Relaxed structures from a DFT study of the ligand transfer F* + AlCl(CH3)2 → CH3* + AlFCl(CH3), which hands CH3 to a top Al atom (originally bonded to 6 F) on α-AlF3(01-12) at its sixfold site

They can include metastable forms and reference structures, such as a clean host or a free molecule. Learned potentials proposed many of the starting structures, and made any amorphous part.

A slab (Al49C2ClF144H6), relaxed in r2SCAN+rVV10 with the first 56 atoms held:
202
Lattice="13.872 0 0 0.5614 13.8607 0 0 0 27.5" pbc="T T F"
F 6.68 0.451 6
F 13.616 0.451 6.001
F 3.353 3.916 6
F 10.285 3.914 6.001
F 6.958 7.379 6.001
F 13.898 7.383 6
F 3.633 10.847 6
F 10.57 10.849 6
F 1.965 0.369 7.363
F 8.901 0.369 7.363
F 3.991 1.794 7.396
F 10.927 1.794 7.397
F 5.574 3.834 7.363
F 12.509 3.834 7.362
F 0.663 5.26 7.395
F 7.6 5.259 7.396
F 2.246 7.3 7.363
F 9.181 7.299 7.362
F 4.272 8.725 7.396
F 11.207 8.725 7.395
F 5.854 10.765 7.363
F 12.791 10.765 7.363
F 0.944 12.19 7.396
F 7.88 12.19 7.396
Al 0.153 0.141 7.579
Al 7.089 0.141 7.579
Al 3.762 3.606 7.579
Al 10.697 3.606 7.58
Al 0.434 7.072 7.579
Al 7.37 7.071 7.579
Al 4.042 10.536 7.579
Al 10.978 10.537 7.579
Al 3.605 0.18 7.966
Al 10.541 0.18 7.967
Al 0.277 3.646 7.966
Al 7.214 3.645 7.967
Al 3.886 7.111 7.966
Al 10.822 7.111 7.965
Al 0.559 10.576 7.966
Al 7.494 10.576 7.966
F 6.93 1.913 8.076
F 13.866 1.913 8.076
F 2.002 3.298 8.083
F 8.938 3.297 8.086
F 3.603 5.378 8.076
F 10.539 5.378 8.075
F 5.611 6.763 8.085
F 12.546 6.763 8.082
F 7.211 8.843 8.075
F 14.147 8.843 8.077
F 2.283 10.227 8.084
F 9.219 10.228 8.083
F 3.883 12.308 8.076
F 10.819 12.308 8.077
F 5.891 13.693 8.084
F 12.827 13.693 8.084
F 4.141 3.34 9.423
F 11.074 3.343 9.424
F 0.812 6.8 9.418
F 7.75 6.807 9.423
F 4.423 10.264 9.422
F 11.357 10.268 9.423
F 8.031 13.733 9.418
F 1.07 13.753 9.467
F 3.297 0.602 9.615
F 10.25 0.61 9.617
F 6.897 4.073 9.614
F 13.837 4.051 9.619
F 3.572 7.537 9.615
F 10.508 7.538 9.614
F 7.185 10.998 9.616
F 14.109 11.003 9.609
F 5.46 0.598 10.868
F 7.602 2.02 10.876
F 2.128 4.06 10.869
F 9.061 4.069 10.874
F 4.275 5.483 10.88
F 11.208 5.487 10.877
F 5.739 7.531 10.876
F 12.673 7.532 10.878
F 0.949 8.939 10.861
F 7.887 8.948 10.882
F 2.411 10.981 10.875
F 9.352 10.997 10.887
F 4.57 12.402 10.874
F 11.498 12.41 10.879
F 12.404 0.599 10.956
F 0.664 2.005 10.952
Al 7.208 0.279 11.133
Al 3.877 3.739 11.14
Al 10.813 3.746 11.141
Al 0.553 7.202 11.131
Al 7.49 7.208 11.139
Al 4.167 10.671 11.136
Al 11.103 10.674 11.139
Al 0.282 0.266 11.236
Al 4.026 7.209 11.348
Al 10.958 7.213 11.348
Al 0.695 10.666 11.325
Al 3.749 0.274 11.35
Al 10.68 0.284 11.351
Al 0.414 3.741 11.356
Al 7.349 3.747 11.35
Al 7.636 10.678 11.351
F 3.497 2.039 11.614
F 10.419 2.05 11.612
F 5.596 3.424 11.612
F 12.527 3.433 11.616
F 7.1 5.512 11.614
F 14.035 5.512 11.603
F 2.271 6.889 11.612
F 9.206 6.89 11.614
F 3.778 8.973 11.616
F 10.709 8.976 11.614
F 5.883 10.348 11.617
F 12.819 10.337 11.609
F 7.382 12.439 11.613
F 14.322 12.405 11.634
F 2.575 13.785 11.611
F 9.484 13.815 11.592
F 6.903 0.744 12.866
F 3.573 4.217 12.872
F 10.494 4.225 12.872
F 7.183 7.676 12.877
F 14.122 7.678 12.87
F 3.845 11.137 12.876
F 10.827 11.135 12.885
F 0.051 0.632 12.998
F 11.026 0.003 13.062
F 0.821 3.515 13.063
F 7.733 3.475 13.07
F 4.422 6.945 13.069
F 11.345 6.939 13.07
F 1.069 10.345 13.054
F 8.041 10.406 13.067
F 4.719 13.846 13.061
F 2.156 0.612 14.417
F 9.045 0.661 14.39
F 4.275 2.147 14.357
F 11.198 2.164 14.399
F 5.722 4.105 14.436
F 12.654 4.149 14.39
F 0.965 5.609 14.406
F 7.87 5.613 14.403
F 2.406 7.58 14.403
F 9.335 7.569 14.444
F 4.567 9.083 14.413
F 11.484 9.076 14.386
F 6.022 11.047 14.378
F 1.198 12.447 14.44
F 8.182 12.541 14.412
Al 7.312 0.42 14.515
Al 3.978 3.876 14.521
Al 10.92 3.896 14.518
Al 0.668 7.326 14.51
Al 7.59 7.348 14.526
Al 4.288 10.82 14.516
Al 11.186 10.809 14.542
F 12.952 11.002 14.573
Al 0.414 0.369 14.775
Al 0.871 10.739 14.834
Al 3.894 0.407 14.899
Al 10.802 0.415 14.884
Al 0.547 3.861 14.896
Al 7.489 3.864 14.915
Al 4.169 7.329 14.907
Al 11.106 7.331 14.909
Al 7.773 10.8 14.902
F 12.549 0.053 15.037
F 0.196 2.113 15.046
F 5.695 0.07 15.067
F 7.176 2.064 15.131
F 2.358 3.55 15.101
F 9.291 3.569 15.093
F 3.85 5.533 15.12
F 10.785 5.542 15.141
F 5.965 7.022 15.106
F 12.912 7.022 15.082
F 0.545 8.976 15.141
F 7.454 8.999 15.119
F 2.649 10.463 15.089
F 9.568 10.467 15.113
F 11.034 12.458 15.115
F 4.149 12.447 15.154
F 10.487 0.831 16.466
F 3.724 0.88 16.482
F 0.255 4.303 16.474
F 7.213 4.294 16.496
F 3.865 7.767 16.483
F 10.862 7.788 16.49
F 0.662 11.042 16.55
F 7.455 11.212 16.481
Cl 0.82 0.091 17.034
H 11.943 12.831 17.622
Al 0.508 12.078 18.049
H 12.018 11.207 18.329
C 12.472 12.205 18.342
H 2.876 11.567 18.885
C 1.863 11.465 19.284
H 12.249 12.624 19.327
H 1.717 10.411 19.537
H 1.834 12.022 20.225

A slab (Al49C2ClF144H6), relaxed in r2SCAN+rVV10 with the first 56 atoms held:
202
Lattice="13.872 0 0 0.5614 13.8607 0 0 0 27.5" pbc="T T F"
F 6.68 0.451 6
F 13.616 0.451 6.001
F 3.353 3.916 6
F 10.285 3.914 6.001
F 6.958 7.379 6.001
F 13.898 7.383 6
F 3.633 10.847 6
F 10.57 10.849 6
F 1.965 0.369 7.363
F 8.901 0.369 7.363
F 3.991 1.794 7.396
F 10.927 1.794 7.397
F 5.574 3.834 7.363
F 12.509 3.834 7.362
F 0.663 5.26 7.395
F 7.6 5.259 7.396
F 2.246 7.3 7.363
F 9.181 7.299 7.362
F 4.272 8.725 7.396
F 11.207 8.725 7.395
F 5.854 10.765 7.363
F 12.791 10.765 7.363
F 0.944 12.19 7.396
F 7.88 12.19 7.396
Al 0.153 0.141 7.579
Al 7.089 0.141 7.579
Al 3.762 3.606 7.579
Al 10.697 3.606 7.58
Al 0.434 7.072 7.579
Al 7.37 7.071 7.579
Al 4.042 10.536 7.579
Al 10.978 10.537 7.579
Al 3.605 0.18 7.966
Al 10.541 0.18 7.967
Al 0.277 3.646 7.966
Al 7.214 3.645 7.967
Al 3.886 7.111 7.966
Al 10.822 7.111 7.965
Al 0.559 10.576 7.966
Al 7.494 10.576 7.966
F 6.93 1.913 8.076
F 13.866 1.913 8.076
F 2.002 3.298 8.083
F 8.938 3.297 8.086
F 3.603 5.378 8.076
F 10.539 5.378 8.075
F 5.611 6.763 8.085
F 12.546 6.763 8.082
F 7.211 8.843 8.075
F 14.147 8.843 8.077
F 2.283 10.227 8.084
F 9.219 10.228 8.083
F 3.883 12.308 8.076
F 10.819 12.308 8.077
F 5.891 13.693 8.084
F 12.827 13.693 8.084
F 4.138 3.34 9.424
F 11.078 3.337 9.417
F 0.815 6.799 9.421
F 7.745 6.806 9.423
F 4.426 10.268 9.417
F 1.097 13.731 9.421
F 8.026 13.737 9.424
F 11.338 10.292 9.467
F 3.287 0.606 9.614
F 10.226 0.587 9.617
F 6.895 4.069 9.615
F 13.838 4.069 9.615
F 3.571 7.535 9.615
F 10.511 7.53 9.615
F 7.205 11.001 9.619
F 14.114 11.011 9.608
F 5.451 0.602 10.871
F 12.395 0.591 10.866
F 0.665 2.013 10.885
F 7.598 2.019 10.882
F 2.127 4.062 10.879
F 9.061 4.066 10.87
F 4.273 5.482 10.884
F 11.214 5.476 10.87
F 5.735 7.529 10.879
F 12.679 7.522 10.875
F 0.965 8.942 10.866
F 7.885 8.947 10.884
F 2.416 10.996 10.856
F 4.555 12.414 10.88
F 11.495 12.404 10.946
F 9.359 11 10.964
Al 0.27 0.273 11.135
Al 7.204 0.279 11.141
Al 3.88 3.743 11.14
Al 10.814 3.742 11.132
Al 0.554 7.206 11.136
Al 7.491 7.209 11.142
Al 4.165 10.673 11.13
Al 11.11 10.663 11.237
Al 3.742 0.283 11.347
Al 4.024 7.212 11.35
Al 0.704 10.672 11.32
Al 10.676 0.278 11.351
Al 0.413 3.744 11.35
Al 7.35 3.748 11.35
Al 10.962 7.202 11.352
Al 7.637 10.678 11.36
F 3.491 2.044 11.616
F 10.426 2.046 11.594
F 5.595 3.423 11.613
F 12.533 3.42 11.609
F 7.097 5.509 11.612
F 14.041 5.508 11.619
F 2.27 6.887 11.613
F 9.206 6.876 11.608
F 3.771 8.977 11.612
F 10.715 8.95 11.631
F 12.851 10.324 11.615
F 5.874 10.353 11.601
F 7.371 12.444 11.613
F 14.331 12.431 11.619
F 2.55 13.817 11.611
F 9.48 13.825 11.616
F 6.877 0.75 12.873
F 13.834 0.725 12.877
F 3.571 4.207 12.878
F 10.504 4.201 12.864
F 7.173 7.666 12.876
F 14.121 7.688 12.875
F 3.844 11.137 12.87
F 1.138 10.4 13.042
F 10.902 11.052 12.996
F 4.128 0.01 13.069
F 11.088 0.058 13.056
F 0.806 3.462 13.068
F 7.736 3.478 13.071
F 4.405 6.942 13.072
F 11.364 6.904 13.063
F 7.98 10.397 13.074
F 2.109 0.634 14.401
F 9.036 0.681 14.381
F 4.256 2.145 14.426
F 11.215 2.153 14.399
F 5.721 4.102 14.424
F 12.666 4.101 14.407
F 0.942 5.606 14.386
F 7.87 5.61 14.424
F 2.391 7.567 14.426
F 9.331 7.568 14.384
F 11.509 9.026 14.408
F 4.541 9.077 14.409
F 6.003 11.04 14.409
F 13.022 11.057 14.441
F 8.143 12.555 14.411
Al 0.367 0.432 14.527
Al 7.301 0.424 14.519
Al 3.98 3.884 14.528
Al 10.918 3.88 14.513
Al 0.649 7.337 14.52
Al 7.593 7.351 14.527
Al 4.277 10.813 14.511
F 1.232 12.536 14.49
Al 0.868 10.768 14.817
Al 11.252 10.772 14.773
Al 3.876 0.398 14.907
Al 10.796 0.414 14.879
Al 0.551 3.87 14.905
Al 7.491 3.863 14.917
Al 4.164 7.326 14.912
Al 11.094 7.323 14.901
Al 7.773 10.796 14.91
F 9.523 10.466 15.046
F 11.034 12.523 15.034
F 5.669 0.1 15.101
F 12.619 0.095 15.1
F 0.248 2.069 15.139
F 7.165 2.067 15.133
F 9.29 3.549 15.089
F 2.351 3.562 15.097
F 3.849 5.531 15.133
F 10.792 5.516 15.105
F 5.957 7.018 15.094
F 12.912 7.017 15.117
F 0.542 9.004 15.132
F 7.442 8.987 15.139
F 2.639 10.485 15.095
F 4.122 12.453 15.122
F 3.551 0.79 16.491
F 10.514 0.847 16.464
F 0.267 4.302 16.484
F 7.2 4.274 16.5
F 10.748 7.637 16.494
F 3.861 7.758 16.49
F 0.676 11.153 16.521
F 7.451 11.223 16.486
Cl 11.624 10.477 17.035
H 12.837 13.718 17.773
Al 13.54 11.244 18.05
C 13.441 13.13 18.467
H 0.572 13.572 18.505
H 0.511 8.897 18.599
C 14.123 9.787 19.179
H 13.007 13.286 19.459
H 1.128 10.054 19.774
H 13.341 9.485 19.881

A slab (Al49C2ClF144H6), relaxed in r2SCAN+rVV10 with the first 56 atoms held:
202
Lattice="13.872 0 0 0.5614 13.8607 0 0 0 27.5" pbc="T T F"
F 6.68 0.451 6
F 13.616 0.451 6.001
F 3.353 3.916 6
F 10.285 3.914 6.001
F 6.958 7.379 6.001
F 13.898 7.383 6
F 3.633 10.847 6
F 10.57 10.849 6
F 1.965 0.369 7.363
F 8.901 0.369 7.363
F 3.991 1.794 7.396
F 10.927 1.794 7.397
F 5.574 3.834 7.363
F 12.509 3.834 7.362
F 0.663 5.26 7.395
F 7.6 5.259 7.396
F 2.246 7.3 7.363
F 9.181 7.299 7.362
F 4.272 8.725 7.396
F 11.207 8.725 7.395
F 5.854 10.765 7.363
F 12.791 10.765 7.363
F 0.944 12.19 7.396
F 7.88 12.19 7.396
Al 0.153 0.141 7.579
Al 7.089 0.141 7.579
Al 3.762 3.606 7.579
Al 10.697 3.606 7.58
Al 0.434 7.072 7.579
Al 7.37 7.071 7.579
Al 4.042 10.536 7.579
Al 10.978 10.537 7.579
Al 3.605 0.18 7.966
Al 10.541 0.18 7.967
Al 0.277 3.646 7.966
Al 7.214 3.645 7.967
Al 3.886 7.111 7.966
Al 10.822 7.111 7.965
Al 0.559 10.576 7.966
Al 7.494 10.576 7.966
F 6.93 1.913 8.076
F 13.866 1.913 8.076
F 2.002 3.298 8.083
F 8.938 3.297 8.086
F 3.603 5.378 8.076
F 10.539 5.378 8.075
F 5.611 6.763 8.085
F 12.546 6.763 8.082
F 7.211 8.843 8.075
F 14.147 8.843 8.077
F 2.283 10.227 8.084
F 9.219 10.228 8.083
F 3.883 12.308 8.076
F 10.819 12.308 8.077
F 5.891 13.693 8.084
F 12.827 13.693 8.084
F 4.143 3.337 9.422
F 11.071 3.34 9.424
F 0.811 6.801 9.417
F 7.748 6.805 9.424
F 4.425 10.269 9.425
F 11.355 10.271 9.424
F 8.018 13.737 9.421
F 1.062 13.753 9.463
F 3.325 0.599 9.621
F 10.261 0.616 9.613
F 6.897 4.072 9.614
F 13.825 4.057 9.612
F 3.573 7.533 9.616
F 10.506 7.53 9.616
F 7.185 11.002 9.615
F 14.122 10.994 9.617
F 5.474 0.612 10.924
F 0.662 2.006 10.919
F 7.604 2.018 10.884
F 2.126 4.059 10.855
F 9.059 4.069 10.875
F 4.273 5.478 10.884
F 11.202 5.478 10.897
F 5.736 7.527 10.879
F 12.667 7.527 10.874
F 0.95 8.938 10.87
F 7.888 8.947 10.876
F 2.42 10.987 10.878
F 9.35 10.995 10.882
F 4.592 12.404 10.892
F 11.504 12.413 10.894
F 12.397 0.593 11.012
Al 7.213 0.275 11.141
Al 3.873 3.736 11.138
Al 10.81 3.74 11.14
Al 0.55 7.203 11.131
Al 7.487 7.21 11.139
Al 4.168 10.67 11.145
Al 11.104 10.669 11.141
Al 0.297 0.262 11.228
Al 10.668 0.281 11.34
Al 0.411 3.74 11.338
Al 7.345 3.749 11.346
Al 7.634 10.675 11.347
Al 3.758 0.272 11.368
Al 4.021 7.206 11.352
Al 10.957 7.209 11.353
Al 0.706 10.664 11.353
F 3.492 2.038 11.618
F 10.408 2.043 11.61
F 5.594 3.421 11.61
F 12.523 3.42 11.609
F 7.098 5.513 11.615
F 14.028 5.508 11.589
F 2.268 6.881 11.61
F 9.202 6.888 11.614
F 3.778 8.97 11.617
F 10.708 8.972 11.62
F 5.886 10.339 11.615
F 12.817 10.337 11.608
F 7.379 12.438 11.62
F 14.323 12.411 11.631
F 2.59 13.773 11.595
F 9.483 13.792 11.552
F 7.026 0.741 12.907
F 3.562 4.198 12.874
F 10.482 4.166 12.889
F 7.183 7.681 12.878
F 14.109 7.662 12.865
F 3.864 11.132 12.886
F 10.794 11.139 12.88
F 0.125 0.661 12.969
F 0.82 3.519 13.04
F 4.161 0.012 13.088
F 10.85 0.037 13.099
F 7.737 3.485 13.066
F 4.415 6.931 13.071
F 11.338 6.921 13.073
F 1.105 10.362 13.063
F 8.025 10.391 13.065
F 4.294 2.147 14.446
F 5.712 4.126 14.393
F 12.622 4.118 14.362
F 0.94 5.606 14.386
F 7.869 5.618 14.414
F 2.401 7.556 14.412
F 9.334 7.566 14.429
F 4.557 9.067 14.409
F 11.502 9.051 14.396
F 6.017 11.025 14.435
F 12.948 11.022 14.374
F 1.282 12.474 14.427
F 8.202 12.538 14.355
F 2.177 0.659 14.476
Al 3.967 3.875 14.525
Al 10.897 3.888 14.541
Al 0.655 7.334 14.511
Al 7.589 7.357 14.528
Al 4.265 10.805 14.537
Al 11.219 10.779 14.517
Al 7.32 0.401 14.576
F 11.143 2.123 14.596
Al 0.444 0.368 14.754
F 13.132 13.843 14.822
Al 10.856 0.328 14.904
Al 3.899 0.394 14.946
F 9.065 0.607 14.875
Al 0.533 3.862 14.863
Al 7.458 3.879 14.897
Al 4.16 7.323 14.909
Al 11.103 7.319 14.915
Al 0.848 10.776 14.904
Al 7.789 10.796 14.894
F 0.145 2.121 14.978
F 5.709 0.049 15.108
F 7.15 2.075 15.099
F 2.338 3.546 15.088
F 9.26 3.57 15.106
F 3.846 5.522 15.133
F 5.964 7.025 15.099
F 12.898 6.998 15.089
F 0.523 8.97 15.106
F 7.468 9.001 15.144
F 2.649 10.454 15.126
F 9.587 10.459 15.078
F 4.148 12.447 15.15
F 10.771 5.526 15.154
F 11.074 12.415 15.18
F 0.225 4.295 16.442
F 3.717 0.804 16.545
F 7.171 4.274 16.487
F 3.878 7.741 16.493
F 10.821 7.76 16.493
F 0.456 11.092 16.49
F 7.546 11.274 16.469
F 11.03 0.594 16.638
Cl 0.514 0.202 17.039
H 12.555 3.116 17.778
Al 12.284 0.577 18.025
H 12.663 11.925 18.359
C 12.257 2.43 18.576
H 11.262 2.724 18.926
C 12.475 12.803 18.983
H 11.444 12.754 19.342
H 12.951 2.619 19.399
H 13.124 12.704 19.858

A slab (Al48CF143H3), relaxed in r2SCAN+rVV10 with the first 56 atoms held:
195
Lattice="13.872 0 0 0.5614 13.8607 0 0 0 27.5" pbc="T T F"
F 6.68 0.451 6
F 13.616 0.451 6.001
F 3.353 3.916 6
F 10.285 3.914 6.001
F 6.958 7.379 6.001
F 13.898 7.383 6
F 3.633 10.847 6
F 10.57 10.849 6
F 1.965 0.369 7.363
F 8.901 0.369 7.363
F 3.991 1.794 7.396
F 10.927 1.794 7.397
F 5.574 3.834 7.363
F 12.509 3.834 7.362
F 0.663 5.26 7.395
F 7.6 5.259 7.396
F 2.246 7.3 7.363
F 9.181 7.299 7.362
F 4.272 8.725 7.396
F 11.207 8.725 7.395
F 5.854 10.765 7.363
F 12.791 10.765 7.363
F 0.944 12.19 7.396
F 7.88 12.19 7.396
Al 0.153 0.141 7.579
Al 7.089 0.141 7.579
Al 3.762 3.606 7.579
Al 10.697 3.606 7.58
Al 0.434 7.072 7.579
Al 7.37 7.071 7.579
Al 4.042 10.536 7.579
Al 10.978 10.537 7.579
Al 3.605 0.18 7.966
Al 10.541 0.18 7.967
Al 0.277 3.646 7.966
Al 7.214 3.645 7.967
Al 3.886 7.111 7.966
Al 10.822 7.111 7.965
Al 0.559 10.576 7.966
Al 7.494 10.576 7.966
F 6.93 1.913 8.076
F 13.866 1.913 8.076
F 2.002 3.298 8.083
F 8.938 3.297 8.086
F 3.603 5.378 8.076
F 10.539 5.378 8.075
F 5.611 6.763 8.085
F 12.546 6.763 8.082
F 7.211 8.843 8.075
F 14.147 8.843 8.077
F 2.283 10.227 8.084
F 9.219 10.228 8.083
F 3.883 12.308 8.076
F 10.819 12.308 8.077
F 5.891 13.693 8.084
F 12.827 13.693 8.084
F 4.14 3.339 9.424
F 11.078 3.339 9.422
F 0.812 6.803 9.423
F 7.748 6.804 9.423
F 4.422 10.269 9.424
F 11.357 10.271 9.423
F 1.092 13.734 9.423
F 8.028 13.734 9.423
F 3.294 0.603 9.616
F 10.239 0.593 9.624
F 6.899 4.071 9.615
F 13.839 4.07 9.615
F 3.575 7.532 9.616
F 10.511 7.533 9.615
F 7.182 10.999 9.615
F 14.119 10.999 9.615
F 5.458 0.596 10.879
F 12.395 0.595 10.891
F 0.669 2.014 10.879
F 7.603 2.017 10.878
F 2.131 4.062 10.877
F 9.065 4.064 10.875
F 4.277 5.479 10.885
F 11.213 5.481 10.88
F 5.739 7.526 10.881
F 12.675 7.526 10.881
F 0.95 8.943 10.88
F 7.885 8.944 10.879
F 2.413 10.991 10.878
F 9.347 10.991 10.877
F 4.558 12.41 10.885
F 11.496 12.41 10.896
Al 0.274 0.274 11.14
Al 7.211 0.276 11.139
Al 3.882 3.74 11.141
Al 10.818 3.74 11.137
Al 0.555 7.205 11.141
Al 7.491 7.206 11.14
Al 4.164 10.671 11.141
Al 11.1 10.672 11.141
Al 0.417 3.742 11.35
Al 7.353 3.745 11.348
Al 7.634 10.674 11.349
Al 3.745 0.279 11.353
Al 10.684 0.278 11.381
Al 4.026 7.208 11.353
Al 10.961 7.209 11.351
Al 0.699 10.672 11.35
F 3.495 2.042 11.616
F 10.428 2.046 11.615
F 5.599 3.421 11.611
F 12.536 3.42 11.609
F 7.103 5.508 11.615
F 14.04 5.506 11.615
F 2.272 6.884 11.612
F 9.207 6.886 11.612
F 3.776 8.971 11.616
F 10.713 8.971 11.613
F 5.881 10.349 11.61
F 12.818 10.347 11.61
F 7.383 12.437 11.614
F 14.325 12.435 11.615
F 2.554 13.815 11.611
F 9.485 13.817 11.615
F 6.9 0.746 12.874
F 13.847 0.742 12.876
F 3.575 4.202 12.88
F 10.51 4.21 12.871
F 7.186 7.673 12.878
F 14.122 7.667 12.878
F 3.859 11.133 12.878
F 10.79 11.128 12.876
F 4.136 0.009 13.074
F 11.055 0.023 13.098
F 0.815 3.472 13.066
F 7.739 3.472 13.066
F 4.416 6.933 13.072
F 11.348 6.935 13.072
F 1.097 10.39 13.065
F 8.02 10.393 13.066
F 2.124 0.629 14.428
F 4.266 2.142 14.423
F 11.218 2.154 14.447
F 5.725 4.098 14.422
F 12.67 4.111 14.391
F 0.943 5.607 14.423
F 7.87 5.607 14.408
F 2.403 7.559 14.419
F 9.336 7.557 14.429
F 4.547 9.069 14.408
F 11.489 9.064 14.415
F 6.01 11.02 14.426
F 12.953 11.014 14.401
F 1.236 12.528 14.393
F 8.149 12.532 14.387
Al 0.382 0.405 14.521
Al 7.31 0.41 14.52
F 9.046 0.626 14.456
Al 3.982 3.878 14.53
Al 10.928 3.883 14.516
Al 0.659 7.343 14.528
Al 7.593 7.346 14.528
Al 4.267 10.805 14.527
Al 11.208 10.802 14.522
Al 3.888 0.391 14.918
Al 0.553 3.857 14.907
Al 7.491 3.86 14.905
Al 4.165 7.325 14.914
Al 11.103 7.323 14.917
Al 0.841 10.789 14.904
Al 7.779 10.791 14.905
Al 10.815 0.408 15.03
F 5.687 0.086 15.101
F 12.643 0.069 15.105
F 0.25 2.058 15.119
F 7.177 2.061 15.124
F 2.354 3.557 15.102
F 9.293 3.563 15.081
F 3.859 5.524 15.136
F 10.8 5.523 15.136
F 5.966 7.021 15.099
F 12.904 7.019 15.099
F 0.536 8.988 15.132
F 7.466 8.991 15.135
F 2.641 10.481 15.1
F 9.574 10.473 15.083
F 11.087 12.429 15.15
F 4.143 12.451 15.132
F 3.602 0.804 16.502
F 0.24 4.265 16.488
F 7.219 4.27 16.493
F 3.875 7.748 16.494
F 10.817 7.74 16.5
F 0.547 11.217 16.483
F 7.506 11.229 16.486
C 10.487 0.862 16.895
H 10.028 1.848 17.032
H 9.81 0.151 17.381
H 11.399 0.86 17.499

A slab (Al48CF143H3), relaxed in r2SCAN+rVV10 with the first 56 atoms held:
195
Lattice="13.872 0 0 0.5614 13.8607 0 0 0 30" pbc="T T F"
F 6.68 0.451 6
F 13.616 0.451 6.001
F 3.353 3.916 6
F 10.285 3.914 6.001
F 6.958 7.379 6.001
F 13.898 7.383 6
F 3.633 10.847 6
F 10.57 10.849 6
F 1.965 0.369 7.363
F 8.901 0.369 7.363
F 3.991 1.794 7.396
F 10.927 1.794 7.397
F 5.574 3.834 7.363
F 12.509 3.834 7.362
F 0.663 5.26 7.395
F 7.6 5.259 7.396
F 2.246 7.3 7.363
F 9.181 7.299 7.362
F 4.272 8.725 7.396
F 11.207 8.725 7.395
F 5.854 10.765 7.363
F 12.791 10.765 7.363
F 0.944 12.19 7.396
F 7.88 12.19 7.396
Al 0.153 0.141 7.579
Al 7.089 0.141 7.579
Al 3.762 3.606 7.579
Al 10.697 3.606 7.58
Al 0.434 7.072 7.579
Al 7.37 7.071 7.579
Al 4.042 10.536 7.579
Al 10.978 10.537 7.579
Al 3.605 0.18 7.966
Al 10.541 0.18 7.967
Al 0.277 3.646 7.966
Al 7.214 3.645 7.967
Al 3.886 7.111 7.966
Al 10.822 7.111 7.965
Al 0.559 10.576 7.966
Al 7.494 10.576 7.966
F 6.93 1.913 8.076
F 13.866 1.913 8.076
F 2.002 3.298 8.083
F 8.938 3.297 8.086
F 3.603 5.378 8.076
F 10.539 5.378 8.075
F 5.611 6.763 8.085
F 12.546 6.763 8.082
F 7.211 8.843 8.075
F 14.147 8.843 8.077
F 2.283 10.227 8.084
F 9.219 10.228 8.083
F 3.883 12.308 8.076
F 10.819 12.308 8.077
F 5.891 13.693 8.084
F 12.827 13.693 8.084
F 4.14 3.339 9.423
F 11.077 3.339 9.422
F 0.812 6.803 9.423
F 7.749 6.804 9.424
F 4.422 10.269 9.424
F 11.357 10.271 9.424
F 1.092 13.734 9.424
F 8.029 13.734 9.423
F 3.294 0.603 9.616
F 10.239 0.594 9.624
F 6.899 4.07 9.615
F 13.838 4.07 9.615
F 3.575 7.533 9.616
F 10.511 7.533 9.615
F 7.182 10.998 9.615
F 14.12 10.998 9.616
F 5.458 0.596 10.878
F 12.395 0.596 10.891
F 0.67 2.015 10.879
F 7.603 2.016 10.88
F 2.131 4.062 10.877
F 9.065 4.063 10.876
F 4.277 5.48 10.883
F 11.213 5.48 10.88
F 5.739 7.527 10.88
F 12.675 7.525 10.88
F 0.95 8.943 10.88
F 7.885 8.945 10.881
F 2.413 10.991 10.878
F 9.347 10.991 10.878
F 4.559 12.41 10.883
F 11.496 12.41 10.897
Al 0.274 0.274 11.141
Al 7.212 0.276 11.139
Al 3.882 3.74 11.14
Al 10.818 3.74 11.138
Al 0.555 7.205 11.14
Al 7.491 7.206 11.141
Al 4.164 10.671 11.141
Al 11.1 10.671 11.141
Al 0.417 3.743 11.35
Al 7.352 3.745 11.349
Al 3.746 0.278 11.352
Al 10.684 0.278 11.38
Al 4.026 7.209 11.352
Al 10.962 7.208 11.351
Al 0.699 10.672 11.35
Al 7.634 10.674 11.35
F 3.496 2.042 11.615
F 10.429 2.046 11.616
F 5.599 3.421 11.612
F 12.536 3.42 11.61
F 7.103 5.508 11.614
F 14.041 5.506 11.615
F 2.272 6.884 11.612
F 9.208 6.885 11.612
F 3.776 8.972 11.616
F 10.713 8.97 11.613
F 5.88 10.35 11.611
F 12.818 10.346 11.61
F 7.384 12.437 11.613
F 14.324 12.434 11.615
F 2.554 13.815 11.61
F 9.486 13.817 11.616
F 6.9 0.743 12.874
F 13.849 0.741 12.875
F 3.574 4.205 12.878
F 10.509 4.21 12.872
F 7.185 7.67 12.879
F 14.12 7.667 12.878
F 3.86 11.136 12.879
F 10.79 11.127 12.875
F 4.134 0.007 13.072
F 11.059 0.023 13.099
F 0.815 3.473 13.067
F 7.739 3.474 13.068
F 4.418 6.935 13.07
F 11.35 6.932 13.071
F 1.098 10.39 13.065
F 8.019 10.395 13.068
F 2.125 0.628 14.432
F 4.265 2.142 14.411
F 11.216 2.155 14.447
F 5.725 4.097 14.424
F 12.67 4.112 14.395
F 0.943 5.606 14.424
F 7.867 5.607 14.415
F 2.402 7.56 14.413
F 9.336 7.555 14.423
F 4.547 9.07 14.408
F 11.488 9.063 14.41
F 6.01 11.02 14.433
F 12.953 11.012 14.399
F 1.238 12.527 14.389
F 8.149 12.531 14.394
Al 0.383 0.404 14.52
Al 7.311 0.409 14.52
F 9.047 0.621 14.454
Al 3.982 3.878 14.528
Al 10.928 3.885 14.517
Al 0.66 7.343 14.527
Al 7.592 7.344 14.528
Al 4.267 10.807 14.529
Al 11.208 10.8 14.52
Al 3.888 0.395 14.917
Al 0.553 3.856 14.908
Al 7.49 3.859 14.908
Al 4.164 7.326 14.912
Al 11.103 7.324 14.915
Al 0.841 10.79 14.903
Al 7.78 10.789 14.911
Al 10.817 0.405 15.027
F 5.687 0.086 15.098
F 12.646 0.064 15.104
F 0.249 2.056 15.118
F 7.18 2.059 15.124
F 2.355 3.555 15.102
F 9.293 3.564 15.084
F 3.858 5.525 15.131
F 10.801 5.524 15.136
F 5.964 7.023 15.1
F 12.904 7.021 15.099
F 0.538 8.989 15.133
F 7.469 8.989 15.136
F 2.641 10.482 15.101
F 9.576 10.471 15.085
F 11.086 12.427 15.145
F 4.142 12.455 15.134
F 3.611 0.822 16.499
F 0.243 4.258 16.491
F 7.213 4.263 16.497
F 3.868 7.749 16.491
F 10.812 7.744 16.496
F 0.542 11.224 16.479
F 7.509 11.222 16.493
C 10.513 0.872 16.893
H 9.777 1.673 17.024
H 11.428 1.213 17.388
H 10.152 0.027 17.486
